Relaxed surfaces of Pd13Ca2Si2Mg (P4/mmm)

Miller indices refer to the conventional cell with roughly a = 4.0 Å, c = 18.1 Å. A slab's termination, or an adsorbate's site, needn't be the most stable one. Unless it was free, the lattice is the bulk crystal's, which may come from another functional.

A (001) slab (4 Ca, 2 Mg, 26 Pd and 4 Si atoms), relaxed in r2SCAN with the first 18 atoms held:
36
Lattice="5.6479 0 0 0 5.6479 0 0 0 30.9665" pbc="T T F"
Pd 0 0 11.733
Pd 2.824 2.824 11.733
Ca 2.824 0 11.754
Ca 0 2.824 11.754
Pd 1.412 1.412 13.925
Pd 4.236 1.412 13.925
Pd 1.412 4.236 13.925
Pd 4.236 4.236 13.925
Si 0 0 15.304
Si 2.824 2.824 15.304
Pd 1.412 1.412 16.724
Pd 4.236 1.412 16.724
Pd 1.412 4.236 16.724
Pd 4.236 4.236 16.724
Pd 0 0 18.691
Mg 2.824 0 18.691
Mg 0 2.824 18.691
Pd 2.824 2.824 18.691
Ca 2.824 0 7.306
Ca 0 2.824 7.306
Pd 0 0 7.738
Pd 2.824 2.824 7.738
Pd 1.412 1.412 9.61
Pd 4.236 1.412 9.61
Pd 1.412 4.236 9.61
Pd 4.236 4.236 9.61
Pd 1.517 1.307 20.686
Pd 4.341 1.517 20.686
Pd 1.307 4.131 20.686
Pd 4.131 4.341 20.686
Si 0 0 22.098
Si 2.824 2.824 22.098
Pd 3.828 1.004 23.345
Pd 1.004 1.82 23.345
Pd 4.644 3.828 23.345
Pd 1.82 4.644 23.345

A (115) slab (10 Ca, 5 Mg, 65 Pd and 10 Si atoms), relaxed in r2SCAN:
90
Lattice="5.6479 0 0 2.8239 22.9699 0 0 0 24.7531" pbc="T T F"
Ca 2.824 12.478 7.452
Pd 1.374 9.855 7.656
Pd 4.274 9.855 7.656
Ca 5.648 17.767 7.744
Pd 5.648 12.581 7.756
Pd 1.39 1.209 7.899
Pd 4.258 1.209 7.899
Pd 4.25 15.104 7.872
Pd 7.046 15.104 7.872
Pd 2.824 17.793 8.044
Pd 5.648 3.645 8.068
Mg 2.824 3.659 8.087
Pd 1.397 6.106 8.149
Pd 4.25 6.106 8.149
Si 2.824 8.025 8.086
Pd 4.197 20.366 8.236
Pd 7.098 20.366 8.236
Si 5.648 22.284 8.198
Pd 2.824 10.856 9.947
Pd 1.391 8.269 9.965
Pd 4.257 8.269 9.965
Ca 5.648 10.853 10.024
Pd 4.201 13.364 10.029
Pd 7.094 13.364 10.029
Pd 5.648 16.026 10.132
Pd 4.216 22.474 10.089
Pd 7.079 22.474 10.089
Pd 2.824 1.917 10.188
Mg 5.648 1.95 10.211
Si 5.648 6.317 10.152
Ca 2.824 15.967 10.202
Si 2.824 20.489 10.248
Pd 1.416 4.362 10.354
Pd 4.232 4.362 10.354
Pd 4.256 18.558 10.395
Pd 7.04 18.558 10.395
Pd 1.406 6.548 12.139
Pd 4.241 6.548 12.139
Pd 4.237 20.728 12.232
Pd 7.058 20.728 12.232
Mg 2.824 0.202 12.377
Pd 5.648 0.202 12.377
Si 2.824 4.617 12.357
Ca 2.824 9.155 12.367
Pd 5.648 9.172 12.352
Pd 4.236 11.687 12.377
Pd 7.06 11.687 12.377
Pd 2.824 14.201 12.401
Ca 5.648 14.218 12.386
Si 5.648 18.756 12.396
Pd 1.413 2.645 12.521
Pd 4.234 2.645 12.521
Pd 4.23 16.825 12.614
Pd 7.065 16.825 12.614
Pd 1.432 4.815 14.358
Pd 4.216 4.815 14.358
Pd 4.24 19.011 14.399
Pd 7.056 19.011 14.399
Si 5.648 2.885 14.505
Mg 2.824 21.423 14.542
Pd 2.824 7.347 14.621
Ca 5.648 7.407 14.552
Si 2.824 17.056 14.601
Pd 5.648 21.456 14.565
Pd 1.393 0.9 14.664
Pd 4.255 0.9 14.664
Pd 1.377 10.009 14.724
Pd 4.27 10.009 14.724
Ca 2.824 12.52 14.729
Pd 5.648 12.518 14.806
Pd 4.215 15.105 14.788
Pd 7.081 15.105 14.788
Pd 1.374 3.007 16.517
Pd 4.274 3.007 16.517
Si 2.824 1.089 16.555
Pd 4.221 17.267 16.604
Pd 7.074 17.267 16.604
Pd 5.648 5.58 16.709
Si 5.648 15.348 16.667
Pd 2.824 19.728 16.685
Mg 5.648 19.714 16.666
Pd 1.426 8.269 16.881
Pd 4.222 8.269 16.881
Pd 4.214 22.164 16.854
Pd 7.082 22.164 16.854
Ca 2.824 5.606 17.009
Pd 2.824 10.792 16.997
Pd 4.198 13.518 17.097
Pd 7.098 13.518 17.097
Ca 5.648 10.895 17.301

A (113) slab (8 Ca, 4 Mg, 52 Pd and 8 Si atoms), relaxed in r2SCAN:
72
Lattice="5.6479 0 0 2.8239 20.0005 0 0 0 24.9416" pbc="T T F"
Si 5.648 11.07 7.864
Pd 1.391 2.062 8.023
Pd 4.257 2.062 8.023
Ca 5.648 19.506 8.041
Pd 1.445 9.32 8.262
Pd 4.202 9.32 8.262
Pd 2.824 19.575 8.325
Pd 2.824 6.934 8.74
Mg 5.648 6.976 8.728
Ca 2.824 14.495 8.651
Pd 4.245 17.043 8.714
Pd 7.051 17.043 8.714
Pd 1.442 4.594 9.112
Pd 4.206 4.594 9.112
Pd 5.648 14.561 9.071
Pd 4.216 11.999 9.392
Pd 7.08 11.999 9.392
Si 5.648 2.762 9.811
Si 2.824 10.107 10.09
Pd 1.42 0.866 10.473
Pd 4.228 0.866 10.473
Pd 1.423 8.191 10.783
Pd 4.225 8.191 10.783
Pd 5.648 18.371 10.756
Ca 2.824 18.311 10.879
Mg 2.824 5.798 11.221
Pd 5.648 5.783 11.175
Pd 4.207 15.792 11.169
Pd 7.088 15.792 11.169
Pd 2.824 13.373 11.479
Ca 5.648 13.332 11.632
Pd 1.423 3.416 11.661
Pd 4.225 3.416 11.661
Pd 4.239 10.76 11.929
Pd 7.057 10.76 11.929
Si 2.824 1.514 12.324
Si 5.648 8.917 12.617
Pd 4.239 19.672 13.013
Pd 7.057 19.672 13.013
Pd 1.401 7.016 13.281
Pd 4.247 7.016 13.281
Ca 5.648 17.1 13.31
Pd 2.824 17.059 13.462
Mg 5.648 4.634 13.72
Pd 2.824 4.648 13.767
Pd 4.207 14.64 13.772
Pd 7.088 14.64 13.772
Ca 2.824 12.121 14.062
Pd 1.401 2.24 14.158
Pd 4.247 2.24 14.158
Pd 5.648 12.061 14.185
Pd 1.404 9.565 14.469
Pd 4.244 9.565 14.469
Si 5.648 0.325 14.852
Si 2.824 7.669 15.13
Pd 4.216 18.433 15.549
Pd 7.08 18.433 15.549
Pd 1.382 5.837 15.829
Pd 4.266 5.837 15.829
Pd 5.648 15.871 15.87
Mg 2.824 3.455 16.213
Pd 5.648 3.497 16.202
Pd 4.245 13.389 16.228
Pd 7.051 13.389 16.228
Ca 2.824 15.937 16.29
Pd 2.824 10.857 16.616
Pd 1.378 1.111 16.68
Pd 4.269 1.111 16.68
Pd 1.433 8.369 16.919
Pd 4.215 8.369 16.919
Ca 5.648 10.926 16.901
Si 5.648 19.362 17.078

A (100) slab (6 Ca, 3 Mg, 39 Pd and 6 Si atoms), relaxed in r2SCAN with the first 18 atoms held:
54
Lattice="3.9937 0 0 0 18.1177 0 0 0 25.0041" pbc="T T F"
Pd 1.997 0 11.504
Pd 0 2.101 11.504
Pd 1.997 4.293 11.504
Si 0 5.672 11.504
Pd 1.997 7.091 11.504
Pd 0 9.059 11.504
Pd 1.997 11.026 11.504
Si 0 12.445 11.504
Pd 1.997 13.824 11.504
Pd 0 16.017 11.504
Pd 0 0 13.5
Ca 1.997 2.122 13.5
Pd 0 4.293 13.5
Pd 0 7.091 13.5
Mg 1.997 9.059 13.5
Pd 0 11.026 13.5
Pd 0 13.824 13.5
Ca 1.997 15.996 13.5
Pd 1.997 0 7.52
Pd 0 2.207 7.467
Pd 1.997 4.264 7.467
Pd 1.997 13.854 7.467
Pd 0 15.911 7.467
Si 0 5.641 7.613
Pd 1.997 7.033 7.564
Pd 0 9.059 7.587
Pd 1.997 11.085 7.564
Si 0 12.477 7.613
Pd 0 0 9.483
Ca 1.997 2.088 9.463
Pd 0 4.251 9.529
Pd 0 7.092 9.53
Mg 1.997 9.059 9.505
Pd 0 11.026 9.53
Pd 0 13.867 9.529
Ca 1.997 16.03 9.463
Pd 1.997 0 15.526
Pd 1.997 4.256 15.531
Si 0 5.682 15.466
Pd 1.997 7.065 15.47
Pd 0 9.059 15.471
Pd 1.997 11.052 15.47
Si 0 12.436 15.466
Pd 1.997 13.862 15.531
Pd 0 2.139 15.608
Pd 0 15.979 15.608
Pd 0 0 17.332
Mg 1.997 9.059 17.341
Pd 0 4.341 17.416
Pd 0 7.115 17.421
Pd 0 11.002 17.421
Pd 0 13.776 17.416
Ca 1.997 2.124 17.699
Ca 1.997 15.994 17.699
